Relaxed structures from a DFT study of the reaction In (adatom) + Si (top layer) → In (top layer) + Si (adatom) (incorporation of an adatom) on clean Si(001)-2×1, strained by +1.5% in its plane

They can include metastable forms and reference structures, such as a clean host or a free molecule. Learned potentials proposed many of the starting structures, and made any amorphous part.

A slab (H32InSi112, net moment 1 μB), relaxed in r2SCAN+rVV10 with the first 64 atoms held:
145
Lattice="15.6054 0 0 0 15.6054 0 0 0 25" pbc="T T F"
H 1.951 0.807 6
H 5.852 0.807 6
H 9.753 0.807 6
H 13.655 0.807 6
H 1.951 3.094 6
H 5.852 3.094 6
H 9.753 3.094 6
H 13.655 3.094 6
H 1.951 4.708 6
H 5.852 4.708 6
H 9.753 4.708 6
H 13.655 4.708 6
H 1.951 6.996 6
H 5.852 6.996 6
H 9.753 6.996 6
H 13.655 6.996 6
H 1.951 8.61 6
H 5.852 8.61 6
H 9.753 8.61 6
H 13.655 8.61 6
H 1.951 10.897 6
H 5.852 10.897 6
H 9.753 10.897 6
H 13.655 10.897 6
H 1.951 12.511 6
H 5.852 12.511 6
H 9.753 12.511 6
H 13.655 12.511 6
H 1.951 14.798 6
H 5.852 14.798 6
H 9.753 14.798 6
H 13.655 14.798 6
Si 1.951 1.951 6.955
Si 5.852 1.951 6.955
Si 9.753 1.951 6.955
Si 13.655 1.951 6.955
Si 1.951 5.852 6.955
Si 5.852 5.852 6.955
Si 9.753 5.852 6.955
Si 13.655 5.852 6.955
Si 1.951 9.753 6.955
Si 5.852 9.753 6.955
Si 9.753 9.753 6.955
Si 13.655 9.753 6.955
Si 1.951 13.655 6.955
Si 5.852 13.655 6.955
Si 9.753 13.655 6.955
Si 13.655 13.655 6.955
Si 0 1.951 8.3
Si 3.901 1.951 8.3
Si 7.803 1.951 8.3
Si 11.704 1.951 8.3
Si 0 5.852 8.3
Si 3.901 5.852 8.3
Si 7.803 5.852 8.3
Si 11.704 5.852 8.3
Si 0 9.753 8.3
Si 3.901 9.753 8.3
Si 7.803 9.753 8.3
Si 11.704 9.753 8.3
Si 0 13.655 8.3
Si 3.901 13.655 8.3
Si 7.803 13.655 8.3
Si 11.704 13.655 8.3
Si 3.916 0 9.644
Si 7.74 0 9.639
Si 11.72 0 9.642
Si 15.542 0 9.638
Si 3.962 3.899 9.635
Si 7.79 3.902 9.648
Si 11.758 3.903 9.647
Si 15.59 3.9 9.642
Si 3.917 7.803 9.642
Si 7.747 7.803 9.641
Si 11.722 7.803 9.642
Si 15.545 7.803 9.636
Si 3.962 11.706 9.635
Si 7.79 11.704 9.648
Si 11.758 11.702 9.647
Si 15.59 11.706 9.642
Si 1.916 0 10.879
Si 9.722 0 10.876
Si 1.984 3.9 10.878
Si 9.78 3.907 10.906
Si 1.918 7.802 10.878
Si 9.728 7.802 10.885
Si 1.984 11.705 10.877
Si 9.78 11.699 10.906
Si 5.824 0 11.089
Si 13.628 -0.001 11.086
Si 5.875 3.895 11.081
Si 13.683 3.898 11.085
Si 5.826 7.802 11.082
Si 13.634 7.802 11.083
Si 5.875 11.711 11.08
Si 13.683 11.707 11.084
Si 9.749 1.943 12.191
Si 1.95 1.951 12.186
Si 1.952 5.851 12.184
Si 9.771 5.87 12.208
Si 9.771 9.736 12.206
Si 1.953 9.754 12.184
Si 1.951 13.655 12.187
Si 9.749 13.662 12.193
Si 5.851 1.949 12.488
Si 13.659 1.948 12.484
Si 5.838 5.845 12.469
Si 13.665 5.849 12.475
Si 5.837 9.76 12.468
Si 13.666 9.757 12.474
Si 5.851 13.656 12.487
Si 13.659 13.657 12.484
Si 0.118 1.846 13.715
Si 7.918 1.836 13.718
Si 11.592 2.037 13.712
Si 3.783 2.053 13.714
Si 3.782 5.746 13.712
Si 11.604 5.799 13.694
Si 7.899 5.916 13.693
Si 0.119 5.954 13.709
Si 0.12 9.651 13.709
Si 7.898 9.688 13.689
Si 11.605 9.805 13.69
Si 3.782 9.86 13.712
Si 3.784 13.552 13.715
Si 11.592 13.568 13.714
Si 0.118 13.758 13.716
Si 7.917 13.77 13.719
Si 2.902 0 14.44
Si 10.695 0 14.447
Si 0.998 3.901 14.438
Si 8.805 3.887 14.416
Si 2.906 7.803 14.436
Si 1 11.704 14.438
Si 8.802 11.718 14.413
Si 11.015 7.803 14.772
Si 8.518 7.804 14.992
Si 11.025 11.682 15.048
Si 0.674 -0.001 15.133
Si 3.226 3.9 15.131
Si 11.027 3.92 15.051
Si 0.678 7.802 15.123
Si 3.228 11.705 15.133
Si 8.467 0 15.15
In 9.99 7.879 17.322

A slab (H32InSi112, net moment 1 μB), relaxed in r2SCAN+rVV10 with the first 64 atoms held:
145
Lattice="15.6054 0 0 0 15.6054 0 0 0 25" pbc="T T F"
H 1.951 0.807 6
H 5.852 0.807 6
H 9.753 0.807 6
H 13.655 0.807 6
H 1.951 3.094 6
H 5.852 3.094 6
H 9.753 3.094 6
H 13.655 3.094 6
H 1.951 4.708 6
H 5.852 4.708 6
H 9.753 4.708 6
H 13.655 4.708 6
H 1.951 6.996 6
H 5.852 6.996 6
H 9.753 6.996 6
H 13.655 6.996 6
H 1.951 8.61 6
H 5.852 8.61 6
H 9.753 8.61 6
H 13.655 8.61 6
H 1.951 10.897 6
H 5.852 10.897 6
H 9.753 10.897 6
H 13.655 10.897 6
H 1.951 12.511 6
H 5.852 12.511 6
H 9.753 12.511 6
H 13.655 12.511 6
H 1.951 14.798 6
H 5.852 14.798 6
H 9.753 14.798 6
H 13.655 14.798 6
Si 1.951 1.951 6.955
Si 5.852 1.951 6.955
Si 9.753 1.951 6.955
Si 13.655 1.951 6.955
Si 1.951 5.852 6.955
Si 5.852 5.852 6.955
Si 9.753 5.852 6.955
Si 13.655 5.852 6.955
Si 1.951 9.753 6.955
Si 5.852 9.753 6.955
Si 9.753 9.753 6.955
Si 13.655 9.753 6.955
Si 1.951 13.655 6.955
Si 5.852 13.655 6.955
Si 9.753 13.655 6.955
Si 13.655 13.655 6.955
Si 0 1.951 8.3
Si 3.901 1.951 8.3
Si 7.803 1.951 8.3
Si 11.704 1.951 8.3
Si 0 5.852 8.3
Si 3.901 5.852 8.3
Si 7.803 5.852 8.3
Si 11.704 5.852 8.3
Si 0 9.753 8.3
Si 3.901 9.753 8.3
Si 7.803 9.753 8.3
Si 11.704 9.753 8.3
Si 0 13.655 8.3
Si 3.901 13.655 8.3
Si 7.803 13.655 8.3
Si 11.704 13.655 8.3
Si 7.783 0.001 9.64
Si 7.763 3.904 9.646
Si 15.556 3.905 9.645
Si 3.953 7.802 9.642
Si 7.798 7.799 9.649
Si 11.728 7.79 9.631
Si 15.59 7.802 9.631
Si 3.923 11.71 9.635
Si 7.767 11.704 9.643
Si 11.705 11.715 9.631
Si 15.566 11.705 9.636
Si 3.93 15.597 9.649
Si 11.77 15.604 9.641
Si 15.592 15.602 9.644
Si 3.901 3.905 9.65
Si 11.73 3.905 9.658
Si 9.783 0.002 10.878
Si 1.913 3.93 10.925
Si 9.739 3.927 10.916
Si 1.971 7.805 10.892
Si 9.774 7.798 10.935
Si 1.943 11.705 10.896
Si 9.738 11.681 10.918
Si 1.955 15.584 10.927
Si 13.656 7.77 11.02
Si 13.624 11.733 11.028
Si 5.86 -0.001 11.066
Si 5.827 3.893 11.061
Si 13.652 3.911 11.098
Si 5.881 7.798 11.07
Si 5.841 11.715 11.057
Si 13.694 15.6 11.088
Si 1.932 1.954 12.201
Si 9.774 1.955 12.188
Si 1.901 5.894 12.246
Si 2.018 9.754 12.184
Si 1.949 13.619 12.249
Si 9.776 13.655 12.188
Si 9.76 5.846 12.276
Si 9.777 9.753 12.269
Si 13.59 9.75 12.31
Si 5.856 5.833 12.447
Si 5.896 9.767 12.429
Si 5.82 1.944 12.458
Si 13.674 1.945 12.479
Si 13.679 5.869 12.492
Si 13.673 13.644 12.484
Si 5.837 13.664 12.46
Si 0.028 9.739 13.445
Si 11.615 1.849 13.7
Si 3.769 1.861 13.709
Si 0.114 2.046 13.733
Si 7.886 1.96 13.669
Si 7.864 5.75 13.715
Si 3.813 5.891 13.682
Si 11.685 9.583 13.74
Si 3.869 9.759 13.656
Si 7.889 9.86 13.704
Si 7.897 13.631 13.676
Si 3.796 13.715 13.717
Si 11.614 13.766 13.699
Si 0.109 5.897 13.802
Si 11.662 6.039 13.76
Si 0.098 13.512 13.789
Si 2.87 3.898 14.442
Si 10.844 3.947 14.403
Si 10.852 11.666 14.393
Si 8.843 15.601 14.433
Si 1 15.587 14.463
Si 8.578 3.854 14.83
Si 3.152 7.844 14.801
Si 3.213 11.699 14.77
In 8.949 7.803 14.893
Si 0.777 7.951 14.893
Si 0.85 11.51 14.906
Si 8.59 11.744 14.855
Si 11.071 0.005 15.131
Si 0.66 3.939 15.086
Si 3.224 15.595 15.06
Si 11.547 7.819 15.352
Si 15.138 9.76 15.812

A slab (H32InSi112, net moment 1 μB), relaxed in r2SCAN+rVV10 with the first 64 atoms held:
145
Lattice="15.6054 0 0 0 15.6054 0 0 0 25" pbc="T T F"
H 1.951 0.807 6
H 5.852 0.807 6
H 9.753 0.807 6
H 13.655 0.807 6
H 1.951 3.094 6
H 5.852 3.094 6
H 9.753 3.094 6
H 13.655 3.094 6
H 1.951 4.708 6
H 5.852 4.708 6
H 9.753 4.708 6
H 13.655 4.708 6
H 1.951 6.996 6
H 5.852 6.996 6
H 9.753 6.996 6
H 13.655 6.996 6
H 1.951 8.61 6
H 5.852 8.61 6
H 9.753 8.61 6
H 13.655 8.61 6
H 1.951 10.897 6
H 5.852 10.897 6
H 9.753 10.897 6
H 13.655 10.897 6
H 1.951 12.511 6
H 5.852 12.511 6
H 9.753 12.511 6
H 13.655 12.511 6
H 1.951 14.798 6
H 5.852 14.798 6
H 9.753 14.798 6
H 13.655 14.798 6
Si 1.951 1.951 6.955
Si 5.852 1.951 6.955
Si 9.753 1.951 6.955
Si 13.655 1.951 6.955
Si 1.951 5.852 6.955
Si 5.852 5.852 6.955
Si 9.753 5.852 6.955
Si 13.655 5.852 6.955
Si 1.951 9.753 6.955
Si 5.852 9.753 6.955
Si 9.753 9.753 6.955
Si 13.655 9.753 6.955
Si 1.951 13.655 6.955
Si 5.852 13.655 6.955
Si 9.753 13.655 6.955
Si 13.655 13.655 6.955
Si 0 1.951 8.3
Si 3.901 1.951 8.3
Si 7.803 1.951 8.3
Si 11.704 1.951 8.3
Si 0 5.852 8.3
Si 3.901 5.852 8.3
Si 7.803 5.852 8.3
Si 11.704 5.852 8.3
Si 0 9.753 8.3
Si 3.901 9.753 8.3
Si 7.803 9.753 8.3
Si 11.704 9.753 8.3
Si 0 13.655 8.3
Si 3.901 13.655 8.3
Si 7.803 13.655 8.3
Si 11.704 13.655 8.3
Si 7.73 0.002 9.642
Si 11.721 -0.001 9.644
Si 3.934 3.895 9.629
Si 7.808 3.892 9.633
Si 11.747 3.899 9.638
Si 15.584 3.895 9.635
Si 3.923 7.804 9.64
Si 7.779 7.815 9.627
Si 11.719 7.805 9.644
Si 15.556 7.804 9.638
Si 3.943 11.706 9.639
Si 11.748 11.704 9.643
Si 15.601 11.701 9.649
Si 3.913 0.004 9.651
Si 15.566 0.008 9.657
Si 7.781 11.699 9.662
Si 1.941 0.021 10.932
Si 1.958 3.898 10.896
Si 9.784 3.917 10.919
Si 1.93 7.802 10.892
Si 9.737 7.804 10.913
Si 1.984 11.68 10.921
Si 9.778 11.685 10.922
Si 9.714 15.602 10.871
Si 5.876 3.851 11.01
Si 5.867 7.838 11.034
Si 5.813 0.005 11.101
Si 13.635 -0.001 11.084
Si 13.669 3.882 11.056
Si 13.634 7.808 11.067
Si 5.845 11.715 11.085
Si 13.678 11.72 11.062
Si 9.747 1.94 12.194
Si 1.879 5.852 12.182
Si 9.754 5.872 12.248
Si 1.99 9.717 12.241
Si 1.966 13.65 12.205
Si 9.749 13.662 12.201
Si 1.955 1.987 12.255
Si 5.889 5.825 12.284
Si 9.769 9.731 12.254
Si 13.605 5.832 12.416
Si 13.635 9.779 12.438
Si 13.648 1.946 12.475
Si 5.849 1.963 12.501
Si 5.794 9.768 12.476
Si 5.846 13.66 12.5
Si 13.658 13.656 12.478
Si 3.864 5.857 13.45
Si 0.022 5.846 13.649
Si 7.911 1.791 13.73
Si 0.097 1.896 13.716
Si 11.592 2.038 13.712
Si 7.805 5.743 13.676
Si 11.616 5.799 13.719
Si 0.073 9.723 13.671
Si 11.63 9.807 13.732
Si 7.83 9.872 13.69
Si 3.785 13.555 13.737
Si 11.6 13.569 13.718
Si 0.119 13.739 13.707
Si 7.908 13.818 13.739
Si 3.808 2.092 13.796
Si 3.773 9.725 13.804
Si 8.829 3.801 14.38
Si 1.025 11.708 14.447
Si 8.844 11.817 14.4
Si 2.906 0.017 14.467
Si 10.708 0.001 14.459
Si 0.685 3.91 14.767
Si 0.733 7.768 14.786
Si 3.047 4.093 14.914
Si 3.106 7.658 14.881
In 8.788 7.797 14.857
Si 11.367 7.798 14.948
Si 0.681 0.01 15.043
Si 11.044 3.908 15.084
Si 3.235 11.672 15.105
Si 11.062 11.702 15.098
Si 8.471 0.004 15.188
Si 4.343 5.856 15.816

A slab (H32InSi112, net moment 1 μB), relaxed in r2SCAN+rVV10 with the first 64 atoms held:
145
Lattice="15.6054 0 0 0 15.6054 0 0 0 25" pbc="T T F"
H 1.951 0.807 6
H 5.852 0.807 6
H 9.753 0.807 6
H 13.655 0.807 6
H 1.951 3.094 6
H 5.852 3.094 6
H 9.753 3.094 6
H 13.655 3.094 6
H 1.951 4.708 6
H 5.852 4.708 6
H 9.753 4.708 6
H 13.655 4.708 6
H 1.951 6.996 6
H 5.852 6.996 6
H 9.753 6.996 6
H 13.655 6.996 6
H 1.951 8.61 6
H 5.852 8.61 6
H 9.753 8.61 6
H 13.655 8.61 6
H 1.951 10.897 6
H 5.852 10.897 6
H 9.753 10.897 6
H 13.655 10.897 6
H 1.951 12.511 6
H 5.852 12.511 6
H 9.753 12.511 6
H 13.655 12.511 6
H 1.951 14.798 6
H 5.852 14.798 6
H 9.753 14.798 6
H 13.655 14.798 6
Si 1.951 1.951 6.955
Si 5.852 1.951 6.955
Si 9.753 1.951 6.955
Si 13.655 1.951 6.955
Si 1.951 5.852 6.955
Si 5.852 5.852 6.955
Si 9.753 5.852 6.955
Si 13.655 5.852 6.955
Si 1.951 9.753 6.955
Si 5.852 9.753 6.955
Si 9.753 9.753 6.955
Si 13.655 9.753 6.955
Si 1.951 13.655 6.955
Si 5.852 13.655 6.955
Si 9.753 13.655 6.955
Si 13.655 13.655 6.955
Si 0 1.951 8.3
Si 3.901 1.951 8.3
Si 7.803 1.951 8.3
Si 11.704 1.951 8.3
Si 0 5.852 8.3
Si 3.901 5.852 8.3
Si 7.803 5.852 8.3
Si 11.704 5.852 8.3
Si 0 9.753 8.3
Si 3.901 9.753 8.3
Si 7.803 9.753 8.3
Si 11.704 9.753 8.3
Si 0 13.655 8.3
Si 3.901 13.655 8.3
Si 7.803 13.655 8.3
Si 11.704 13.655 8.3
Si 7.755 0 9.637
Si 3.932 3.908 9.606
Si 7.79 3.907 9.643
Si 15.589 3.902 9.632
Si 15.552 7.804 9.631
Si 3.959 11.714 9.631
Si 15.589 11.707 9.638
Si 3.902 15.594 9.625
Si 11.73 15.601 9.638
Si 15.552 15.602 9.627
Si 11.745 3.907 9.654
Si 3.937 7.799 9.659
Si 7.765 7.796 9.664
Si 11.708 7.795 9.667
Si 7.797 11.705 9.659
Si 11.741 11.708 9.665
Si 1.976 3.901 10.871
Si 9.767 3.921 10.93
Si 1.926 7.804 10.875
Si 1.983 11.707 10.873
Si 1.918 15.603 10.878
Si 9.741 15.598 10.885
Si 5.835 3.918 11.009
Si 9.725 7.767 10.965
Si 9.767 11.695 10.962
Si 5.809 15.58 11.037
Si 13.689 3.902 11.065
Si 5.855 7.791 11.121
Si 13.645 7.81 11.077
Si 5.87 11.731 11.072
Si 13.687 11.711 11.078
Si 13.65 15.595 11.066
Si 9.822 1.942 12.175
Si 1.968 1.952 12.178
Si 1.952 5.851 12.178
Si 1.952 9.757 12.179
Si 1.959 13.653 12.185
Si 5.777 1.954 12.328
Si 9.719 5.822 12.329
Si 9.766 9.722 12.27
Si 9.769 13.687 12.256
Si 13.719 1.944 12.434
Si 5.837 5.793 12.491
Si 13.692 5.848 12.452
Si 5.822 9.795 12.458
Si 13.67 9.768 12.467
Si 5.856 13.676 12.498
Si 13.677 13.658 12.477
Si 7.835 1.908 13.45
Si 11.676 1.946 13.638
Si 0.143 1.846 13.702
Si 3.809 2.054 13.696
Si 3.776 5.731 13.706
Si 11.676 5.884 13.724
Si 0.128 5.953 13.705
Si 0.122 9.66 13.701
Si 11.641 9.795 13.73
Si 3.778 9.87 13.708
Si 7.839 9.879 13.717
Si 3.789 13.553 13.714
Si 11.628 13.608 13.72
Si 0.13 13.764 13.714
Si 7.824 5.603 13.829
Si 7.899 13.832 13.8
Si 2.924 0.007 14.429
Si 1.015 3.9 14.43
Si 2.919 7.801 14.423
Si 1.004 11.71 14.438
Si 8.875 11.819 14.431
Si 11.045 0.01 14.792
Si 11.013 3.883 14.775
Si 8.685 0.176 14.912
Si 8.65 3.657 14.895
In 8.721 7.763 14.881
Si 11.313 7.829 14.985
Si 0.696 0.007 15.127
Si 3.245 3.888 15.128
Si 0.691 7.808 15.105
Si 3.233 11.709 15.137
Si 11.094 11.711 15.051
Si 7.368 1.908 15.815

A slab (H32InSi112, net moment 1 μB), relaxed in r2SCAN+rVV10 with the first 64 atoms held:
145
Lattice="15.6054 0 0 0 15.6054 0 0 0 25" pbc="T T F"
H 1.951 0.807 6
H 5.852 0.807 6
H 9.753 0.807 6
H 13.655 0.807 6
H 1.951 3.094 6
H 5.852 3.094 6
H 9.753 3.094 6
H 13.655 3.094 6
H 1.951 4.708 6
H 5.852 4.708 6
H 9.753 4.708 6
H 13.655 4.708 6
H 1.951 6.996 6
H 5.852 6.996 6
H 9.753 6.996 6
H 13.655 6.996 6
H 1.951 8.61 6
H 5.852 8.61 6
H 9.753 8.61 6
H 13.655 8.61 6
H 1.951 10.897 6
H 5.852 10.897 6
H 9.753 10.897 6
H 13.655 10.897 6
H 1.951 12.511 6
H 5.852 12.511 6
H 9.753 12.511 6
H 13.655 12.511 6
H 1.951 14.798 6
H 5.852 14.798 6
H 9.753 14.798 6
H 13.655 14.798 6
Si 1.951 1.951 6.955
Si 5.852 1.951 6.955
Si 9.753 1.951 6.955
Si 13.655 1.951 6.955
Si 1.951 5.852 6.955
Si 5.852 5.852 6.955
Si 9.753 5.852 6.955
Si 13.655 5.852 6.955
Si 1.951 9.753 6.955
Si 5.852 9.753 6.955
Si 9.753 9.753 6.955
Si 13.655 9.753 6.955
Si 1.951 13.655 6.955
Si 5.852 13.655 6.955
Si 9.753 13.655 6.955
Si 13.655 13.655 6.955
Si 0 1.951 8.3
Si 3.901 1.951 8.3
Si 7.803 1.951 8.3
Si 11.704 1.951 8.3
Si 0 5.852 8.3
Si 3.901 5.852 8.3
Si 7.803 5.852 8.3
Si 11.704 5.852 8.3
Si 0 9.753 8.3
Si 3.901 9.753 8.3
Si 7.803 9.753 8.3
Si 11.704 9.753 8.3
Si 0 13.655 8.3
Si 3.901 13.655 8.3
Si 7.803 13.655 8.3
Si 11.704 13.655 8.3
Si 3.939 0.011 9.612
Si 7.78 0 9.631
Si 11.761 0 9.635
Si 15.594 0.002 9.632
Si 3.93 3.895 9.649
Si 15.552 3.9 9.631
Si 3.974 7.803 9.646
Si 15.59 7.801 9.642
Si 3.897 11.697 9.618
Si 7.752 11.7 9.64
Si 11.723 11.698 9.643
Si 15.554 11.7 9.623
Si 7.765 3.9 9.664
Si 11.708 3.896 9.661
Si 7.801 7.816 9.672
Si 11.74 7.814 9.674
Si 1.979 0.003 10.874
Si 9.775 0.021 10.872
Si 1.924 3.902 10.875
Si 1.986 7.798 10.875
Si 1.917 11.7 10.874
Si 9.736 11.689 10.9
Si 5.842 0.03 11.027
Si 9.733 3.907 10.96
Si 9.772 7.847 10.986
Si 5.797 11.677 11.029
Si 13.691 0.005 11.063
Si 5.838 3.886 11.103
Si 13.641 3.901 11.068
Si 5.889 7.801 11.11
Si 13.685 7.789 11.086
Si 13.65 11.684 11.055
Si 9.794 13.668 12.136
Si 1.958 1.951 12.183
Si 1.951 5.849 12.186
Si 1.949 9.75 12.179
Si 1.964 13.654 12.173
Si 9.728 1.917 12.252
Si 9.737 5.867 12.278
Si 9.706 9.842 12.349
Si 5.759 13.661 12.324
Si 13.737 13.641 12.414
Si 5.861 1.92 12.505
Si 13.692 1.952 12.458
Si 5.853 5.832 12.498
Si 13.653 5.831 12.48
Si 13.682 9.749 12.468
Si 5.827 9.779 12.485
Si 7.817 13.702 13.436
Si 11.679 13.638 13.587
Si 3.787 1.84 13.711
Si 11.644 1.892 13.691
Si 0.131 2.054 13.712
Si 0.113 5.743 13.707
Si 3.783 5.949 13.709
Si 3.772 9.646 13.706
Si 0.127 9.851 13.708
Si 0.146 13.545 13.702
Si 3.797 13.754 13.696
Si 7.914 1.86 13.79
Si 7.877 5.707 13.755
Si 11.623 5.968 13.757
Si 11.7 9.538 13.808
Si 7.801 9.927 13.824
Si 2.908 3.895 14.439
Si 0.993 7.793 14.438
Si 10.854 11.608 14.378
Si 2.914 11.704 14.427
Si 1.013 15.604 14.429
Si 10.733 3.908 14.451
Si 10.975 15.529 14.798
In 8.847 7.816 14.899
Si 8.552 11.904 14.854
Si 8.607 15.455 14.877
Si 8.51 3.807 14.979
Si 0.679 3.901 15.125
Si 3.224 7.798 15.123
Si 0.685 11.701 15.123
Si 3.243 15.594 15.121
Si 11.444 7.753 15.336
Si 7.359 13.688 15.819

A slab (H32InSi112, net moment 1 μB), relaxed in r2SCAN+rVV10 with the first 64 atoms held:
145
Lattice="15.6054 0 0 0 15.6054 0 0 0 25" pbc="T T F"
H 1.951 0.807 6
H 5.852 0.807 6
H 9.753 0.807 6
H 13.655 0.807 6
H 1.951 3.094 6
H 5.852 3.094 6
H 9.753 3.094 6
H 13.655 3.094 6
H 1.951 4.708 6
H 5.852 4.708 6
H 9.753 4.708 6
H 13.655 4.708 6
H 1.951 6.996 6
H 5.852 6.996 6
H 9.753 6.996 6
H 13.655 6.996 6
H 1.951 8.61 6
H 5.852 8.61 6
H 9.753 8.61 6
H 13.655 8.61 6
H 1.951 10.897 6
H 5.852 10.897 6
H 9.753 10.897 6
H 13.655 10.897 6
H 1.951 12.511 6
H 5.852 12.511 6
H 9.753 12.511 6
H 13.655 12.511 6
H 1.951 14.798 6
H 5.852 14.798 6
H 9.753 14.798 6
H 13.655 14.798 6
Si 1.951 1.951 6.955
Si 5.852 1.951 6.955
Si 9.753 1.951 6.955
Si 13.655 1.951 6.955
Si 1.951 5.852 6.955
Si 5.852 5.852 6.955
Si 9.753 5.852 6.955
Si 13.655 5.852 6.955
Si 1.951 9.753 6.955
Si 5.852 9.753 6.955
Si 9.753 9.753 6.955
Si 13.655 9.753 6.955
Si 1.951 13.655 6.955
Si 5.852 13.655 6.955
Si 9.753 13.655 6.955
Si 13.655 13.655 6.955
Si 0 1.951 8.3
Si 3.901 1.951 8.3
Si 7.803 1.951 8.3
Si 11.704 1.951 8.3
Si 0 5.852 8.3
Si 3.901 5.852 8.3
Si 7.803 5.852 8.3
Si 11.704 5.852 8.3
Si 0 9.753 8.3
Si 3.901 9.753 8.3
Si 7.803 9.753 8.3
Si 11.704 9.753 8.3
Si 0 13.655 8.3
Si 3.901 13.655 8.3
Si 7.803 13.655 8.3
Si 11.704 13.655 8.3
Si 3.914 0.003 9.637
Si 7.749 0 9.642
Si 11.722 0.001 9.635
Si 15.565 0.012 9.613
Si 3.948 3.896 9.622
Si 15.577 3.895 9.647
Si 3.925 7.802 9.648
Si 15.541 7.805 9.64
Si 3.944 11.707 9.619
Si 7.781 11.699 9.647
Si 15.601 11.696 9.619
Si 7.808 3.899 9.667
Si 11.749 3.901 9.66
Si 7.773 7.81 9.668
Si 11.718 7.806 9.658
Si 11.736 11.702 9.651
Si 1.92 0.003 10.876
Si 9.732 0 10.888
Si 1.976 3.898 10.872
Si 1.919 7.801 10.875
Si 1.977 11.705 10.873
Si 9.755 11.687 10.933
Si 13.661 0.033 11.029
Si 5.856 3.887 11.049
Si 9.793 3.906 10.969
Si 9.752 7.827 10.958
Si 5.844 11.71 11.047
Si 13.698 11.684 11.028
Si 5.818 0.002 11.072
Si 13.67 3.884 11.101
Si 5.839 7.802 11.096
Si 13.63 7.808 11.097
Si 1.947 1.951 12.184
Si 1.945 5.848 12.179
Si 1.942 9.754 12.178
Si 1.932 13.656 12.179
Si 9.688 13.661 12.194
Si 9.808 1.91 12.253
Si 9.776 5.881 12.284
Si 9.765 9.771 12.309
Si 13.733 13.664 12.324
Si 5.811 5.812 12.448
Si 5.785 13.652 12.444
Si 13.647 1.925 12.507
Si 5.817 1.954 12.462
Si 13.662 5.841 12.477
Si 5.804 9.786 12.453
Si 13.662 9.783 12.48
Si 11.685 13.661 13.452
Si 0.115 1.839 13.711
Si 7.876 1.865 13.687
Si 3.77 2.056 13.717
Si 3.77 5.737 13.706
Si 7.827 5.737 13.709
Si 0.116 5.946 13.703
Si 0.114 9.653 13.7
Si 3.763 9.873 13.707
Si 7.82 9.891 13.705
Si 3.753 13.551 13.704
Si 7.827 13.695 13.663
Si 0.091 13.758 13.695
Si 11.606 1.893 13.808
Si 11.647 5.821 13.763
Si 11.655 9.834 13.804
Si 2.883 0 14.431
Si 8.867 3.812 14.415
Si 0.992 3.893 14.44
Si 2.907 7.804 14.422
Si 0.976 11.711 14.428
Si 8.546 11.802 14.778
Si 8.556 15.566 14.823
In 8.737 7.818 14.883
Si 10.924 11.872 14.905
Si 10.936 15.449 14.913
Si 11.322 7.816 15.006
Si 3.221 3.9 15.137
Si 11.076 3.873 15.056
Si 0.68 7.8 15.105
Si 3.204 11.713 15.134
Si 0.653 15.594 15.122
Si 12.194 13.655 15.816
